Relaxed structures from a DFT study of Co on Al's site in ScAl7N8 (Cm)

They can include metastable forms and reference structures, such as a clean host or a free molecule. Learned potentials proposed many of the starting structures, and made any amorphous part.

A periodic cell (Al27CoN32Sc4, atomic moments summing to 3.6 μB), relaxed in r2SCAN:
64
Lattice="-5.0116 6.3218 5.4805 5.0116 6.3218 -5.4805 -5.0257 6.3218 -5.484" pbc="T T T"
Al 0.02 11.042 -8.216
N -0.642 9.483 -7.425
Al -2.523 9.48 -7.327
Co -2.461 12.645 -7.301
N -0.47 12.645 -7.289
Al 0.024 6.323 -5.46
N 1.978 6.323 -5.472
Sc 5.002 6.323 -5.481
Al -4.998 9.485 -5.459
N -3.045 9.486 -5.471
Sc -0.007 9.483 -5.488
N 2.065 9.492 -5.489
Sc -5.008 12.645 -5.5
Al -4.998 15.805 -5.459
N -3.045 15.803 -5.471
N -2.929 12.644 -5.435
Al 2.547 7.921 -4.551
N -0.599 7.811 -4.505
Al -2.48 7.888 -4.547
N -5.61 7.998 -4.495
N -5.602 10.98 -4.502
Al -2.464 11.056 -4.523
N -0.587 11.151 -4.489
Al -2.464 14.232 -4.523
N -5.602 14.31 -4.502
N -5.61 17.291 -4.495
N 1.905 4.716 -2.764
N 1.906 7.93 -2.764
N -3.081 4.726 -2.733
Al 0.007 4.757 -2.744
Al -4.992 7.926 -2.735
N -3.08 7.92 -2.733
Al 0.008 7.888 -2.744
Al -4.993 11.048 -2.739
N -3.085 11.046 -2.72
Al 0.031 11.082 -2.732
Al -4.994 14.242 -2.738
N -3.085 14.244 -2.72
N -0.639 6.323 -1.944
N -5.653 9.485 -1.945
N -0.63 12.645 -1.94
Al -2.442 3.166 -1.828
N -0.528 3.159 -1.825
Al -2.525 6.323 -1.842
Al -7.534 9.487 -1.846
Al -2.441 9.48 -1.828
N -0.527 9.487 -1.824
Al -7.458 12.644 -1.83
N -5.543 12.645 -1.829
Al -2.514 12.645 -1.847
Al -4.983 6.323 0.042
N -3.035 6.323 0.018
Sc -5.019 9.484 -0.007
N -2.947 9.475 -0.009
N -7.975 12.645 -0.009
Al -2.461 4.733 0.94
Al -2.461 7.912 0.94
Al -2.465 11.046 0.93
Al -7.491 11.08 0.934
N -5.599 7.817 0.992
N -5.611 11.156 0.975
Al -4.981 7.885 2.749
N -3.073 4.76 2.753
N -3.073 7.885 2.754

A periodic cell (Al27CoN32Sc4, charge +2), relaxed in r2SCAN:
64
Lattice="-5.0116 6.3218 5.4805 5.0116 6.3218 -5.4805 -5.0257 6.3218 -5.484" pbc="T T T"
Al 0.012 10.983 -8.234
N -0.635 9.457 -7.409
Al -2.497 9.441 -7.278
Co -2.425 12.63 -7.307
N -0.609 12.635 -7.297
N -2.867 12.634 -5.581
Al 0.021 6.312 -5.455
N 1.976 6.311 -5.471
Al -4.999 9.476 -5.453
N -3.044 9.46 -5.454
Sc 0.01 9.463 -5.474
N 2.078 9.463 -5.465
Sc -5.011 12.633 -5.498
Al -4.999 15.792 -5.454
N -3.043 15.807 -5.455
Al 2.571 7.881 -4.572
N -0.578 7.797 -4.474
Al -2.47 7.867 -4.521
N -5.605 7.982 -4.496
N -5.594 10.979 -4.503
Al -2.443 11.004 -4.526
N -0.586 11.134 -4.486
N -5.594 14.289 -4.505
Al -2.443 14.263 -4.526
N -5.605 17.286 -4.497
Al -5 7.96 -2.753
N -3.106 4.723 -2.707
Al -0.022 4.767 -2.71
N 1.954 4.818 -2.668
N 1.953 7.809 -2.672
N -3.106 7.901 -2.707
Al -0.022 7.857 -2.712
Al -4.992 11.049 -2.737
N -3.081 11.046 -2.74
Al 0.03 11.07 -2.722
Al -4.992 14.217 -2.737
N -3.081 14.221 -2.741
N -0.663 6.312 -1.912
N -5.647 9.487 -1.929
N -0.621 12.635 -1.931
Al -2.443 3.146 -1.82
N -0.517 3.16 -1.821
Al -2.533 6.312 -1.822
Al -7.51 9.505 -1.8
Al -2.443 9.476 -1.82
N -0.517 9.464 -1.822
Al -7.448 12.634 -1.823
N -5.539 12.633 -1.821
Al -2.504 12.634 -1.849
N -3.058 6.313 0.02
Sc -5.002 9.483 0.007
N -2.933 9.485 0.015
Sc -10.014 12.635 -0.006
N -7.945 12.633 0.003
Al -4.989 6.311 0.09
Al -2.455 4.718 0.947
Al -2.455 7.909 0.947
Al -2.439 11.065 0.911
N -5.597 7.811 0.994
Al -7.481 11.077 0.959
N -5.589 11.148 1.008
N -3.073 4.734 2.756
Al -4.982 7.877 2.758
N -3.073 7.892 2.757

A periodic cell (Al27CoN32Sc4, charge +2, atomic moments summing to 1.8 μB), relaxed in r2SCAN:
64
Lattice="-5.0116 6.3218 5.4805 5.0116 6.3218 -5.4805 -5.0257 6.3218 -5.484" pbc="T T T"
Al 0.005 11.003 -8.247
N -0.648 9.477 -7.426
Al -2.509 9.458 -7.291
Co -2.472 12.645 -7.289
N -0.6 12.645 -7.291
Al 0.014 6.323 -5.465
Al -5.004 9.49 -5.462
N -3.05 9.483 -5.464
Sc 0 9.474 -5.491
N 2.07 9.482 -5.478
Sc -4.995 12.645 -5.488
N -2.838 12.645 -5.504
Al -5.003 15.799 -5.462
N -3.05 15.807 -5.464
Al 2.564 7.896 -4.598
N -0.591 7.809 -4.488
Al -2.483 7.878 -4.54
N -5.61 7.994 -4.511
N -5.598 10.991 -4.508
Al -2.449 11.012 -4.504
N -0.591 11.143 -4.491
N -5.598 14.298 -4.508
Al -2.449 14.277 -4.504
N -5.61 17.295 -4.511
Al -5.007 7.964 -2.767
N -3.106 4.742 -2.72
Al -0.025 4.778 -2.732
N 1.952 4.823 -2.741
N 1.952 7.823 -2.741
N -3.106 7.904 -2.72
Al -0.025 7.868 -2.732
N -3.084 11.043 -2.727
Al -4.995 11.056 -2.741
Al 0.029 11.078 -2.728
Al -4.995 14.233 -2.741
N -3.084 14.246 -2.727
N -0.644 6.323 -1.911
N -5.659 9.49 -1.946
Al -2.511 12.645 -1.857
N -0.628 12.644 -1.949
Al -2.447 3.17 -1.824
N -0.517 3.177 -1.833
Al -2.526 6.323 -1.826
Al -7.52 9.51 -1.81
Al -2.446 9.475 -1.824
N -0.516 9.469 -1.833
Al -7.449 12.645 -1.832
N -5.541 12.645 -1.831
N -3.065 6.323 0.013
Sc -5.011 9.493 -0.01
N -2.941 9.485 0.003
N -7.958 12.645 -0.013
N -3.044 12.645 -0.008
Al -4.994 6.323 0.08
Al -2.459 4.731 0.937
Al -2.459 7.914 0.937
Al -7.494 11.09 0.94
Al -2.448 11.071 0.883
N -5.602 7.824 0.989
N -5.603 11.158 0.992
N -3.076 4.744 2.748
N -3.076 7.902 2.748
Al -4.983 7.889 2.752
Sc -5 6.323 5.462

A periodic cell (Al27CoN32Sc4, charge +2, atomic moments summing to 3.6 μB), relaxed in r2SCAN:
64
Lattice="-5.0116 6.3218 5.4805 5.0116 6.3218 -5.4805 -5.0257 6.3218 -5.484" pbc="T T T"
Al 0.007 10.986 -8.252
N -0.646 9.469 -7.422
Al -2.517 9.442 -7.301
Co -2.452 12.645 -7.311
N -0.574 12.645 -7.298
Al 0.016 6.323 -5.463
N 1.968 6.323 -5.473
Al -5.005 9.491 -5.464
N -3.05 9.474 -5.464
Sc -0.001 9.477 -5.488
N 2.069 9.485 -5.483
Sc -5.005 12.645 -5.496
N -2.854 12.645 -5.514
Al -5.004 15.798 -5.463
N -3.049 15.815 -5.464
Al 2.553 7.907 -4.583
N -0.587 7.809 -4.485
Al -2.479 7.877 -4.538
N -5.616 7.997 -4.51
N -5.6 10.991 -4.509
Al -2.456 11.014 -4.513
N -0.595 11.147 -4.495
N -5.6 14.298 -4.509
Al -2.456 14.276 -4.513
N -5.616 17.292 -4.51
Al -5.005 7.981 -2.772
N -3.105 4.739 -2.72
Al -0.01 4.764 -2.731
N 1.966 4.759 -2.719
N -3.105 7.906 -2.72
Al -0.01 7.881 -2.731
N 1.966 7.886 -2.718
N -3.086 11.047 -2.732
Al -4.996 11.062 -2.74
Al 0.028 11.085 -2.73
Al -4.996 14.227 -2.74
N -3.086 14.242 -2.732
N -0.631 6.323 -1.926
N -5.657 9.498 -1.941
N -0.635 12.645 -1.943
Al -2.45 3.164 -1.825
N -0.519 3.172 -1.833
Al -2.516 6.323 -1.835
Al -7.528 9.525 -1.82
Al -2.449 9.482 -1.825
N -0.518 9.474 -1.833
Al -7.456 12.644 -1.836
N -5.545 12.645 -1.826
Al -2.517 12.645 -1.849
N -3.054 6.323 0.005
Sc -5.013 9.491 -0.008
N -2.942 9.482 -0.003
N -7.958 12.645 -0.009
Al -4.986 6.323 0.087
Al -2.464 4.731 0.94
Al -2.464 7.915 0.941
Al -7.491 11.091 0.942
Al -2.459 11.06 0.898
N -5.607 7.82 0.986
N -5.598 11.158 0.995
N -3.079 4.757 2.748
N -3.079 7.888 2.748
Al -4.984 7.882 2.751
Sc -5.005 6.323 5.466

A periodic cell (Al27CoN32Sc4, charge +4, atomic moments summing to 1.6 μB), relaxed in r2SCAN:
64
Lattice="-5.0116 6.3218 5.4805 5.0116 6.3218 -5.4805 -5.0257 6.3218 -5.484" pbc="T T T"
Al 0.019 10.992 -8.256
N -0.648 9.472 -7.445
Al -2.513 9.435 -7.281
Co -2.436 12.645 -7.314
N -0.629 12.645 -7.307
N -2.842 12.644 -5.603
Al 0.026 6.323 -5.47
Al -5.001 9.488 -5.47
N -3.043 9.464 -5.463
Sc -0.004 9.461 -5.495
N 2.076 9.469 -5.476
Sc -5.02 12.645 -5.482
Al -5.001 15.801 -5.469
N -3.043 15.825 -5.463
Al 2.564 7.881 -4.602
N -0.576 7.797 -4.467
Al -2.478 7.874 -4.525
N -5.615 7.999 -4.507
N -5.604 10.977 -4.507
Al -2.443 10.986 -4.522
N -0.592 11.136 -4.505
N -5.604 14.312 -4.507
Al -2.443 14.303 -4.522
N -5.615 17.291 -4.507
Al -4.992 7.975 -2.775
N -3.08 11.056 -2.752
N -3.081 14.233 -2.752
N -3.107 4.738 -2.713
Al -0.051 4.782 -2.7
N 1.961 4.852 -2.666
N 1.962 7.794 -2.666
N -3.107 7.908 -2.713
Al -0.051 7.863 -2.7
Al -4.986 11.076 -2.746
Al 0.026 11.081 -2.732
Al -4.986 14.214 -2.746
N -5.66 9.495 -1.965
N -0.667 6.323 -1.895
Al -2.503 12.645 -1.866
N -0.621 12.644 -1.945
Al -2.452 3.157 -1.833
N -0.521 3.17 -1.832
Al -2.541 6.323 -1.819
Al -7.524 9.532 -1.8
Al -2.451 9.489 -1.832
N -0.52 9.475 -1.832
Al -7.452 12.645 -1.836
N -5.541 12.645 -1.824
N -3.069 6.323 0.014
Sc -5.016 9.506 -0.015
N -2.937 9.499 0.005
Sc -10.021 12.645 -0.019
N -7.941 12.645 -0.006
N -3.04 12.645 -0.01
Al -4.985 6.323 0.095
Al -2.472 4.732 0.935
Al -2.472 7.914 0.935
Al -2.448 11.086 0.879
N -5.603 7.831 0.975
Al -7.49 11.093 0.955
N -5.587 11.171 1.014
N -3.077 4.743 2.745
Al -4.985 7.886 2.748
N -3.077 7.903 2.745

A periodic cell (Al27CoN32Sc4, charge -2, atomic moments summing to 1.9 μB), relaxed in r2SCAN:
64
Lattice="-5.0116 6.3218 5.4805 5.0116 6.3218 -5.4805 -5.0257 6.3218 -5.484" pbc="T T T"
Al 0.005 11.057 -8.205
N -0.64 9.475 -7.428
Al -2.532 9.495 -7.341
N -0.353 12.644 -7.286
Al -2.532 15.794 -7.341
Co -2.486 12.643 -7.241
Sc -4.914 12.644 -5.584
Al 0.026 6.323 -5.465
N 1.981 6.323 -5.474
Sc 4.981 6.323 -5.47
Al -4.995 9.497 -5.459
N -3.044 9.485 -5.467
Sc 0 9.484 -5.489
N 2.07 9.512 -5.499
Al -4.994 15.793 -5.459
N -3.043 15.804 -5.467
N -2.94 12.645 -5.244
Al -2.484 7.891 -4.55
N -0.614 7.808 -4.531
Al 2.533 7.937 -4.534
N -5.614 8.007 -4.499
N -5.592 10.993 -4.514
Al -2.462 11.068 -4.499
N -0.572 11.138 -4.474
Al -2.462 14.222 -4.498
N -5.592 14.296 -4.514
N -5.614 17.283 -4.499
N 1.86 4.605 -2.83
N -3.088 4.706 -2.752
Al 0.027 4.774 -2.756
N -3.088 7.94 -2.752
Al 0.026 7.871 -2.756
N 1.86 8.04 -2.829
Al -4.984 11.049 -2.754
Al -4.984 14.241 -2.754
Al -5.007 7.91 -2.725
N -3.08 11.031 -2.685
Al 0.045 11.074 -2.726
N -3.08 14.259 -2.684
N -0.716 6.323 -2.002
N -5.652 9.492 -1.948
N -0.626 12.645 -1.938
Al -2.437 3.18 -1.825
N -0.533 3.158 -1.818
Al -2.582 6.323 -1.849
Al -2.436 9.466 -1.826
N -0.533 9.488 -1.818
Al -7.454 12.644 -1.824
N -5.538 12.645 -1.834
Al -2.513 12.644 -1.846
Al -5.005 6.323 0.032
N -3.04 6.323 0.034
Sc -5.011 9.484 -0.009
N -2.941 9.455 -0.019
N -7.995 12.645 -0.01
Al -2.447 4.749 0.939
Al -2.447 7.897 0.939
Al -2.478 11.03 0.945
Al -7.496 11.077 0.93
N -5.626 11.159 0.949
N -5.583 7.83 1.007
N -3.062 4.779 2.76
Al -4.966 7.894 2.755
N -3.062 7.866 2.761

A periodic cell (Al27CoN32Sc4, charge -4), relaxed in r2SCAN:
64
Lattice="-5.0116 6.3218 5.4805 5.0116 6.3218 -5.4805 -5.0257 6.3218 -5.484" pbc="T T T"
Al -0.034 11.057 -8.193
N -0.602 9.445 -7.426
Al -2.507 9.592 -7.257
N -0.345 12.635 -7.28
Al -2.521 15.786 -7.33
Co -2.802 11.974 -6.948
Sc -5.028 6.355 -5.475
Al -4.954 9.518 -5.463
Sc -0.021 9.487 -5.484
N 2.052 9.517 -5.494
Al -0.036 12.65 -5.453
Al -4.976 15.782 -5.461
N -3.026 15.826 -5.458
Al 0.05 6.307 -5.447
N -3.049 9.315 -5.39
N -2.926 12.748 -5.182
Al -2.471 11.056 -4.683
Al -2.458 7.815 -4.5
N -0.59 7.788 -4.523
Al 2.527 7.938 -4.517
N -5.631 8.015 -4.49
N -5.619 10.97 -4.477
N -0.56 11.143 -4.46
N -5.582 14.302 -4.511
Al -2.432 14.279 -4.476
N -5.566 17.297 -4.529
N 1.906 4.496 -3.015
N 1.85 8.077 -2.834
Al -4.968 14.23 -2.763
N -3.103 4.698 -2.736
Al -5.045 7.894 -2.708
N -3.117 7.921 -2.737
Al 0.04 7.879 -2.746
Al -4.965 11.033 -2.749
N -3.064 11.023 -2.741
Al 0.052 11.08 -2.722
N -3.066 14.27 -2.678
Al 0.129 4.82 -2.623
N -0.786 6.383 -2.004
N -5.64 9.491 -1.91
Al -2.434 9.459 -1.876
Al -2.497 12.637 -1.897
N -0.609 12.654 -1.939
N -0.543 3.14 -1.804
Al -2.437 3.185 -1.809
Al -2.636 6.326 -1.819
N -0.529 9.502 -1.821
N -5.518 12.631 -1.822
Al -7.437 12.651 -1.808
Sc 0.119 6.253 -0.134
N -2.909 9.438 -0.075
Sc -4.97 9.52 0.031
N -7.97 12.605 0.006
N -3.01 12.646 -0.033
N -3.053 6.326 0.071
Al -2.418 11.019 0.847
Al -2.462 4.744 0.96
N -5.549 7.861 1.02
Al -2.431 7.911 0.96
Al -7.469 11.071 0.967
N -5.604 11.174 1.016
N -3.055 4.785 2.788
Al -4.929 7.914 2.769
N -3.032 7.88 2.796

A periodic cell (Al27CoN32Sc4, charge -4, atomic moments summing to 1.7 μB), relaxed in r2SCAN:
64
Lattice="-5.0116 6.3218 5.4805 5.0116 6.3218 -5.4805 -5.0257 6.3218 -5.484" pbc="T T T"
Al -0.031 11.072 -8.193
N -0.618 9.472 -7.426
Al -2.509 9.554 -7.315
N -0.338 12.651 -7.284
Al -2.548 15.783 -7.345
Co -2.783 12.133 -7.037
Sc 4.948 6.348 -5.484
N 2.072 6.366 -5.501
Sc 0.006 9.455 -5.487
N 2.075 9.526 -5.493
Al -5 15.791 -5.476
N -3.056 15.821 -5.471
N -3.034 9.415 -5.44
Al -4.967 9.515 -5.433
N -2.925 12.71 -5.214
N -0.588 7.745 -4.566
Al -2.441 11.07 -4.592
Al -2.462 7.847 -4.548
N -5.61 8.024 -4.489
Al 2.545 7.954 -4.516
N -0.545 11.139 -4.497
N -5.574 14.305 -4.52
Al -2.42 14.271 -4.504
N -5.588 17.292 -4.517
N -5.581 10.984 -4.446
N 1.863 4.535 -2.975
N -3.106 7.945 -2.768
Al 0.018 7.867 -2.777
N 1.836 8.053 -2.84
Al -4.976 14.256 -2.771
N -3.124 4.707 -2.727
Al 0.047 4.826 -2.667
Al -5.034 7.905 -2.714
N -3.032 11.041 -2.742
Al 0.049 11.089 -2.746
N -3.065 14.28 -2.695
Al -4.95 11.05 -2.647
N -0.791 6.385 -1.977
N -5.692 9.464 -1.954
N -0.603 12.667 -1.97
Al -2.43 9.471 -1.866
N -5.567 12.702 -1.864
Al -2.488 12.654 -1.887
Al -2.433 3.197 -1.815
N -0.534 3.164 -1.785
Al -2.646 6.342 -1.832
N -0.526 9.506 -1.846
Al -7.462 12.668 -1.822
Sc 0.088 6.277 -0.103
N -2.867 9.415 -0.063
Al -5.016 6.353 0.025
Sc -4.967 9.638 -0.044
Al -4.932 12.506 -0.029
N -8.027 12.632 -0.013
N -3.037 6.323 0.064
Al -2.455 11.018 0.842
Al -2.431 7.906 0.946
Al -2.435 4.751 0.962
N -5.548 7.88 0.992
Al -7.531 11.082 0.96
N -5.705 11.184 1.081
Al -4.947 7.936 2.735
N -3.065 4.79 2.772
N -3.053 7.893 2.769

A periodic cell (Al27CoN32Sc4, charge -3, atomic moments summing to 1.2 μB), relaxed in r2SCAN:
64
Lattice="-5.0116 6.3218 5.4805 5.0116 6.3218 -5.4805 -5.0257 6.3218 -5.484" pbc="T T T"
Al -0.011 11.057 -8.192
N -0.602 9.451 -7.422
Al -2.494 9.536 -7.296
N -0.338 12.636 -7.278
Al -2.525 15.781 -7.336
Co -2.758 12.123 -7.009
Sc -5.035 6.334 -5.47
Al 0.042 6.314 -5.454
Al -4.978 9.493 -5.453
Sc 0.007 9.483 -5.482
N 2.073 9.511 -5.496
Al -4.975 15.783 -5.457
N -3.025 15.809 -5.457
N -3.049 9.41 -5.429
N -2.945 12.691 -5.189
Al -2.449 11.058 -4.571
N -0.602 7.8 -4.529
Al -2.472 7.861 -4.527
Al 2.532 7.932 -4.516
N -5.622 8.001 -4.49
N -5.599 10.97 -4.492
N -0.553 11.139 -4.46
Al -2.439 14.244 -4.482
N -5.579 14.298 -4.509
N -5.581 17.284 -4.511
N 1.889 4.525 -2.94
N -3.109 7.939 -2.75
Al 0.033 7.878 -2.751
N 1.854 8.054 -2.828
Al -4.966 14.228 -2.757
N -3.092 4.696 -2.745
Al 0.077 4.818 -2.682
Al -5.034 7.896 -2.71
Al -4.969 11.035 -2.748
N -3.065 11.026 -2.706
Al 0.055 11.077 -2.715
N -3.063 14.262 -2.679
N -0.78 6.367 -2.011
N -5.645 9.489 -1.925
Al -2.496 12.64 -1.867
N -0.609 12.653 -1.934
Al -2.428 3.182 -1.816
N -0.527 3.16 -1.808
Al -2.635 6.33 -1.837
Al -2.434 9.46 -1.848
N -0.53 9.496 -1.813
Al -7.439 12.645 -1.814
N -5.521 12.632 -1.825
Sc 0.08 6.276 -0.124
Al -5.017 6.323 0.029
N -2.925 9.442 -0.044
Sc -4.992 9.498 0.013
N -7.975 12.626 0.001
N -3.015 12.639 -0.009
N -3.039 6.32 0.06
Al -2.435 11.016 0.887
Al -2.449 4.741 0.957
N -5.559 7.84 1.018
Al -2.431 7.902 0.955
Al -7.475 11.073 0.952
N -5.606 11.167 0.99
N -3.053 4.779 2.781
Al -4.938 7.909 2.768
N -3.038 7.871 2.783

A periodic cell (Al27CoN32Sc4, charge -3, atomic moments summing to 2.4 μB), relaxed in r2SCAN:
64
Lattice="-5.0116 6.3218 5.4805 5.0116 6.3218 -5.4805 -5.0257 6.3218 -5.484" pbc="T T T"
Al 0 11.063 -8.2
N -0.627 9.463 -7.436
Co -2.519 12.438 -7.398
Al -2.516 9.463 -7.332
N -0.339 12.655 -7.296
Al -2.519 15.785 -7.308
Sc -4.863 12.518 -5.622
N -2.971 6.311 -5.463
N 1.999 6.32 -5.464
Sc -5.047 6.357 -5.457
N -2.983 9.452 -5.459
Sc -0.018 9.481 -5.489
N 2.046 9.508 -5.49
Al -4.963 9.627 -5.508
Al -0.024 12.642 -5.461
Al 0.043 6.308 -5.42
Al -4.992 15.77 -5.444
N -3.039 15.802 -5.443
N -2.868 12.66 -5.299
N -0.592 7.804 -4.516
Al -2.467 7.877 -4.529
Al 2.557 7.95 -4.51
N -5.589 8.063 -4.509
Al -2.456 11.072 -4.526
N -0.563 11.133 -4.462
Al -2.451 14.214 -4.502
N -5.588 14.265 -4.513
N -5.587 17.287 -4.508
N -5.654 10.991 -4.406
N 1.87 4.534 -2.877
N 1.879 8.043 -2.799
Al -4.993 14.216 -2.76
N -3.086 4.7 -2.73
Al -5.016 7.922 -2.722
N -3.093 7.939 -2.746
Al 0.037 7.89 -2.748
Al -4.995 11.042 -2.706
N -3.081 11.029 -2.691
Al 0.042 11.065 -2.709
N -3.096 14.232 -2.692
Al 0.029 4.746 -2.623
N -0.729 6.374 -2.007
N -5.641 9.486 -1.888
N -0.63 12.623 -1.921
Al -2.46 3.148 -1.819
N -0.584 3.071 -1.841
Al -2.587 6.328 -1.83
Al -2.436 9.458 -1.832
N -0.533 9.488 -1.81
Al -7.449 12.629 -1.797
N -5.535 12.641 -1.785
Al -2.513 12.637 -1.843
N -3.062 6.312 0.045
N -2.919 9.44 -0.026
Sc -4.988 9.488 0.044
Al -2.428 7.871 0.941
Al -2.446 11.018 0.922
Al -2.473 4.744 0.971
N -5.572 7.822 1.014
Al -7.48 11.067 0.961
N -5.609 11.157 1.02
N -3.076 4.769 2.802
N -3.058 7.839 2.773
Al -4.969 7.86 2.758

A periodic cell (Al27CoN32Sc4, charge -1, atomic moments summing to 2.8 μB), relaxed in r2SCAN:
64
Lattice="-5.0116 6.3218 5.4805 5.0116 6.3218 -5.4805 -5.0257 6.3218 -5.484" pbc="T T T"
Al 0.022 11.054 -8.209
N -0.639 9.483 -7.424
Al -2.527 9.482 -7.336
Co -2.447 12.645 -7.316
N -0.402 12.645 -7.294
Al -2.526 15.807 -7.336
Al 0.028 6.323 -5.46
N 1.982 6.323 -5.467
Sc 4.993 6.323 -5.474
Al -4.995 9.487 -5.458
N -3.043 9.487 -5.47
Sc -0.008 9.489 -5.488
N 2.063 9.501 -5.496
Sc -5.004 12.644 -5.506
Al -4.995 15.802 -5.457
N -3.042 15.802 -5.47
N -2.979 12.644 -5.363
N -0.604 7.811 -4.517
Al -2.479 7.892 -4.55
Al 2.539 7.932 -4.538
N -5.61 8.001 -4.494
N -5.607 10.974 -4.498
Al -2.474 11.079 -4.521
N -0.586 11.152 -4.485
Al -2.473 14.21 -4.521
N -5.607 14.315 -4.498
N -5.61 17.289 -4.494
N 1.888 4.653 -2.791
Al 0.023 4.755 -2.753
Al 0.023 7.89 -2.753
N 1.888 7.993 -2.791
N -3.072 4.719 -2.742
Al -4.99 7.913 -2.729
N -3.072 7.927 -2.742
Al -4.99 11.045 -2.74
N -3.084 11.042 -2.705
Al 0.031 11.081 -2.731
Al -4.99 14.245 -2.74
N -3.084 14.248 -2.705
N -0.643 6.323 -1.964
N -5.649 9.485 -1.944
N -0.631 12.645 -1.936
Al -2.44 3.169 -1.829
N -0.532 3.156 -1.821
Al -2.531 6.323 -1.847
Al -2.439 9.477 -1.829
N -0.531 9.49 -1.82
Al -7.458 12.645 -1.827
N -5.54 12.645 -1.829
Al -2.516 12.645 -1.843
Al -4.987 6.323 0.027
N -3.026 6.323 0.022
Sc -5.02 9.479 -0.007
N -2.949 9.466 -0.016
N -7.983 12.645 -0.008
Al -2.461 4.737 0.942
Al -2.461 7.909 0.942
Al -2.472 11.035 0.943
Al -7.491 11.076 0.93
N -5.597 7.816 0.995
N -5.616 11.157 0.963
Al -4.98 7.886 2.75
N -3.073 4.773 2.757
N -3.073 7.872 2.757

A periodic cell (Al27CoN32Sc4, charge +1, atomic moments summing to 0.9 μB), relaxed in r2SCAN:
64
Lattice="-5.0116 6.3218 5.4805 5.0116 6.3218 -5.4805 -5.0257 6.3218 -5.484" pbc="T T T"
Al 0.006 11.017 -8.238
N -0.639 9.479 -7.422
Al -2.508 9.471 -7.306
Co -2.463 12.645 -7.288
N -0.584 12.644 -7.296
Al 0.02 6.323 -5.464
Al -4.998 9.492 -5.462
N -3.044 9.485 -5.466
Sc -0.002 9.475 -5.484
N 2.068 9.483 -5.483
Sc -5.009 12.644 -5.489
N -2.895 12.645 -5.478
Al -4.997 15.797 -5.462
N -3.044 15.804 -5.466
Al 2.556 7.903 -4.577
N -0.594 7.806 -4.491
Al -2.479 7.883 -4.541
N -5.609 7.997 -4.509
N -5.606 10.984 -4.504
Al -2.454 11.041 -4.518
N -0.587 11.143 -4.488
Al -2.454 14.248 -4.518
N -5.606 14.305 -4.504
N -5.61 17.293 -4.509
Al -5.006 7.95 -2.758
N -3.101 4.737 -2.723
Al 0.004 4.777 -2.737
N 1.947 4.787 -2.745
N -3.101 7.908 -2.723
Al 0.004 7.869 -2.737
N 1.947 7.859 -2.744
N -3.084 11.046 -2.727
Al -4.995 11.053 -2.74
Al 0.031 11.078 -2.731
Al -4.995 14.237 -2.74
N -3.084 14.244 -2.728
N -0.641 6.323 -1.926
N -5.65 9.488 -1.942
Al -2.513 12.645 -1.854
N -0.628 12.645 -1.946
Al -2.444 3.167 -1.827
N -0.517 3.175 -1.832
Al -2.521 6.323 -1.834
Al -7.519 9.496 -1.826
Al -2.443 9.479 -1.828
N -0.516 9.47 -1.832
Al -7.454 12.645 -1.829
N -5.543 12.645 -1.829
N -3.064 6.323 0.009
Sc -5.013 9.493 -0.003
N -2.943 9.484 -0.003
N -7.965 12.645 -0.009
N -3.036 12.645 -0.003
Al -5.009 6.323 0.065
Al -2.467 4.731 0.939
Al -2.467 7.915 0.939
Al -7.491 11.085 0.939
Al -2.456 11.064 0.903
N -5.598 7.825 0.993
N -5.606 11.162 0.989
Al -4.981 7.89 2.75
N -3.074 4.749 2.752
N -3.075 7.897 2.752
Sc -5.006 6.323 5.466

A periodic cell (Al27CoN32Sc4, charge +1, atomic moments summing to 2.7 μB), relaxed in r2SCAN:
64
Lattice="-5.0116 6.3218 5.4805 5.0116 6.3218 -5.4805 -5.0257 6.3218 -5.484" pbc="T T T"
Al -0.001 11.006 -8.238
N -0.645 9.471 -7.422
Al -2.52 9.464 -7.317
Co -2.46 12.644 -7.289
N -0.555 12.645 -7.294
Al 0.02 6.323 -5.457
N 1.973 6.323 -5.476
Al -5 9.488 -5.465
N -3.046 9.479 -5.468
Sc -0.003 9.473 -5.487
N 2.067 9.489 -5.487
Sc -4.995 12.645 -5.493
N -2.87 12.645 -5.472
Al -5 15.802 -5.464
N -3.046 15.81 -5.468
Al 2.551 7.914 -4.567
N -0.597 7.808 -4.488
Al -2.485 7.879 -4.541
N -5.613 7.999 -4.508
N -5.6 10.988 -4.507
Al -2.456 11.029 -4.517
N -0.588 11.144 -4.491
N -5.6 14.302 -4.507
Al -2.455 14.261 -4.517
N -5.613 17.29 -4.508
Al -5.012 7.961 -2.758
N -3.105 4.74 -2.723
N 1.946 4.74 -2.749
Al 0.012 4.762 -2.736
N -3.105 7.906 -2.723
Al 0.012 7.883 -2.736
N 1.945 7.905 -2.749
N -3.085 11.044 -2.728
Al -4.995 11.056 -2.739
Al 0.031 11.082 -2.729
Al -4.995 14.233 -2.739
N -3.085 14.245 -2.728
N -0.625 6.323 -1.927
N -5.655 9.497 -1.942
Al -2.516 12.645 -1.85
N -0.633 12.644 -1.945
Al -2.447 3.169 -1.826
N -0.524 3.169 -1.832
Al -2.51 6.323 -1.838
Al -7.531 9.503 -1.836
Al -2.447 9.477 -1.827
N -0.523 9.476 -1.831
Al -7.456 12.644 -1.834
N -5.542 12.645 -1.826
N -3.053 6.323 0.005
Sc -5.014 9.495 -0.006
N -2.945 9.479 -0.007
N -7.968 12.645 -0.011
Al -4.992 6.323 0.078
Al -2.463 4.731 0.938
Al -2.463 7.915 0.938
Al -7.496 11.088 0.939
Al -2.461 11.054 0.913
N -5.6 7.824 0.99
N -5.608 11.159 0.992
N -3.075 4.758 2.749
N -3.075 7.887 2.749
Al -4.981 7.885 2.752
Sc -5.013 6.323 5.469
